Relaxed surfaces of BaO (P63/mmc)

Miller indices refer to the conventional cell with roughly a = 3.9 Å, c = 13.0 Å. A slab's termination, or an adsorbate's site, needn't be the most stable one. Unless it was free, the lattice is the bulk crystal's, which may come from another functional.

A (11-24) slab (28 Ba and 28 O atoms), relaxed in r2SCAN with the first 20 atoms held:
56
Lattice="6.6654 0 0 0 15.1628 0 0 0 27.4048" pbc="T T F"
O 4.444 5.068 12.037
O 2.222 12.65 12.037
O 5.554 1.304 12.052
O 1.111 8.886 12.052
Ba 3.333 2.698 12.873
Ba 2.222 6.489 12.873
Ba 3.333 10.279 12.873
Ba 4.444 14.07 12.873
O 2.222 0.328 13.71
O 1.111 4.092 13.695
O 4.444 7.909 13.71
O 5.554 11.673 13.695
Ba 0 1.721 14.531
Ba 5.554 5.512 14.531
Ba 0 9.303 14.531
Ba 1.111 13.093 14.531
O 4.444 3.115 15.352
O 1.111 6.932 15.368
O 2.222 10.696 15.352
O 5.554 14.514 15.368
Ba 1.471 1.728 8.038
Ba 5.195 9.309 8.038
O 6.067 2.472 8.83
O 0.599 10.053 8.83
O 4.483 7.178 9.019
O 2.183 14.759 9.019
Ba 3.515 4.855 9.6
Ba 3.15 12.436 9.6
Ba 4.501 0.795 9.723
Ba 2.165 8.377 9.723
O 2.404 2.484 10.274
O 4.261 10.065 10.274
O 1.381 5.953 10.507
O 5.284 13.534 10.507
Ba 0.107 3.692 11.07
Ba 6.558 11.273 11.07
Ba 5.652 7.441 11.256
Ba 1.013 15.022 11.256
Ba 2.22 4.498 16.236
Ba 4.445 12.08 16.236
Ba 3.4 0.824 16.264
Ba 3.266 8.406 16.264
O 0.981 2.207 16.848
O 5.684 9.788 16.848
O 4.218 5.919 17.424
O 2.448 13.5 17.424
Ba 6.465 7.341 17.695
Ba 0.2 14.923 17.695
Ba 5.735 3.402 17.989
Ba 0.93 10.984 17.989
O 4.725 0.898 18.534
O 0.96 5.208 18.502
O 1.941 8.48 18.534
O 5.705 12.789 18.502
Ba 2.82 6.386 19.446
Ba 3.845 13.967 19.446

A (21-32) slab (36 Ba and 36 O atoms), relaxed in r2SCAN:
72
Lattice="10.1816 0 0 -2.909 13.3049 0 0 0 27.132" pbc="T T F"
O 1.08 10.798 8.324
Ba 5.602 8.885 8.405
Ba 2.99 12.343 8.64
Ba -0.871 5.593 8.667
O 7.356 7.131 8.803
Ba 3.746 2.461 8.866
O 1.613 3.404 9.092
Ba 1.736 8.854 9.602
O 7.187 10.283 9.584
Ba -0.748 11.735 9.633
O 7.759 0.474 9.79
O 3.987 7.277 9.767
Ba 5.841 5.493 9.971
Ba -0.261 2.062 10.118
O 8.096 3.959 10.103
O 4.172 0.364 10.181
O 3.687 10.479 10.238
O 0.071 6.728 10.67
O 4.347 3.515 11.037
Ba 2.192 5.211 10.959
Ba 8.156 8.448 10.997
Ba 5.844 11.828 11.121
Ba 6.497 1.86 11.347
O 0.098 10.101 11.56
O 0.67 0.076 11.843
Ba 4.497 8.385 12.118
O 6.517 6.555 12.236
Ba 2.768 1.552 12.347
Ba 2.201 11.657 12.255
Ba 8.747 4.983 12.436
O 0.622 3.262 12.457
O 6.575 9.801 13.131
O 4.343 13.116 13.229
Ba 0.832 8.164 13.337
O 2.908 6.378 13.375
Ba 5.091 4.744 13.566
Ba -1.455 11.397 13.566
Ba 9.349 1.325 13.795
O 7.274 3.111 13.757
O 2.929 9.678 13.903
O 0.698 12.993 14.001
Ba 1.434 4.505 14.696
O -0.622 6.226 14.675
Ba 7.414 7.937 14.785
O 3.665 2.934 14.896
Ba 5.071 11.136 14.877
Ba 5.685 1.104 15.014
O -0.67 9.412 15.289
O 7.175 12.693 15.572
Ba 3.684 7.628 15.785
Ba 1.428 10.965 16.011
Ba 2.026 1.041 16.135
O 5.835 5.973 16.095
Ba 7.99 4.278 16.173
O -0.071 2.761 16.462
O 3.585 12.315 16.894
O 2.086 5.53 17.029
Ba 0.261 7.426 17.014
O 6.009 9.124 16.951
Ba 4.341 3.995 17.161
O 2.422 9.014 17.342
O 6.194 2.212 17.365
Ba 8.445 0.635 17.53
Ba -2.161 11.058 17.499
O 0.086 12.511 17.548
O 8.568 6.084 18.04
O 2.826 2.358 18.329
Ba 6.436 7.028 18.266
Ba 0.871 3.895 18.465
Ba 4.282 10.451 18.492
Ba 4.579 0.604 18.727
O 6.192 11.996 18.808

A (10-15) slab (40 Ba and 40 O atoms), relaxed in r2SCAN with the first 26 atoms held:
80
Lattice="7.6965 0 0 1.9241 21.1742 0 0 0 26.0812" pbc="T T F"
Ba 1.924 5.171 11.156
Ba 5.772 5.171 11.156
O 3.848 18.087 11.425
O 7.697 18.087 11.425
Ba 1.924 19.959 12.012
Ba 5.772 19.959 12.012
O 1.924 0.657 12.6
O 5.772 0.657 12.6
O 3.848 10.807 12.943
O 7.697 10.807 12.943
Ba 3.848 13.573 12.869
Ba 7.697 13.573 12.869
Ba 3.848 8.06 13.041
Ba 7.697 8.06 13.041
O 3.848 5.314 13.138
O 7.697 5.314 13.138
Ba 3.848 2.548 13.212
Ba 7.697 2.548 13.212
O 1.924 15.464 13.481
O 5.772 15.464 13.481
Ba 3.848 17.336 14.069
Ba 7.697 17.336 14.069
O 1.924 19.209 14.656
O 5.772 19.209 14.656
Ba 1.924 10.95 14.925
Ba 5.772 10.95 14.925
Ba 7.695 4.508 7.927
O 1.6 6.027 8.671
O 6.096 6.029 8.67
Ba 3.852 18.634 8.939
Ba 7.695 18.625 8.938
Ba 7.697 13.337 8.99
Ba 3.849 13.433 8.963
Ba 3.848 7.7 9.07
O 3.849 15.908 9.109
O 7.697 15.998 9.145
Ba 7.697 8.017 9.167
O 3.848 10.157 9.256
O 7.697 10.873 9.309
O 1.942 20.267 9.418
O 5.757 20.312 9.413
Ba 1.953 1.315 9.985
Ba 5.743 1.318 9.988
O 7.693 3.067 10.265
O 3.852 2.839 10.705
O 2.032 13.442 10.714
O 5.666 13.442 10.715
Ba 1.924 16.147 10.799
Ba 5.773 16.144 10.799
Ba 1.965 10.621 10.893
Ba 5.732 10.621 10.893
O 1.903 7.83 11.121
O 5.793 7.832 11.12
O 1.945 8.291 14.96
O 5.751 8.289 14.961
Ba 1.883 5.5 15.189
Ba 5.813 5.5 15.189
Ba 3.848 21.149 15.282
Ba 7.696 21.151 15.282
O 1.816 2.679 15.367
O 5.879 2.679 15.366
O 7.693 13.282 15.377
O 3.852 13.053 15.816
Ba 1.895 14.806 16.096
Ba 5.802 14.803 16.093
O 3.831 17.028 16.663
O 7.712 16.983 16.668
O 3.848 5.248 16.772
O 7.696 5.964 16.825
O 3.848 0.123 16.937
Ba 3.848 8.103 16.914
O 7.696 0.213 16.972
Ba 7.696 8.421 17.012
Ba 7.696 2.688 17.118
Ba 3.848 2.784 17.091
Ba 1.92 18.661 17.142
Ba 5.774 18.67 17.143
O 2.248 10.094 17.41
O 5.449 10.092 17.411
Ba 3.85 11.613 18.155
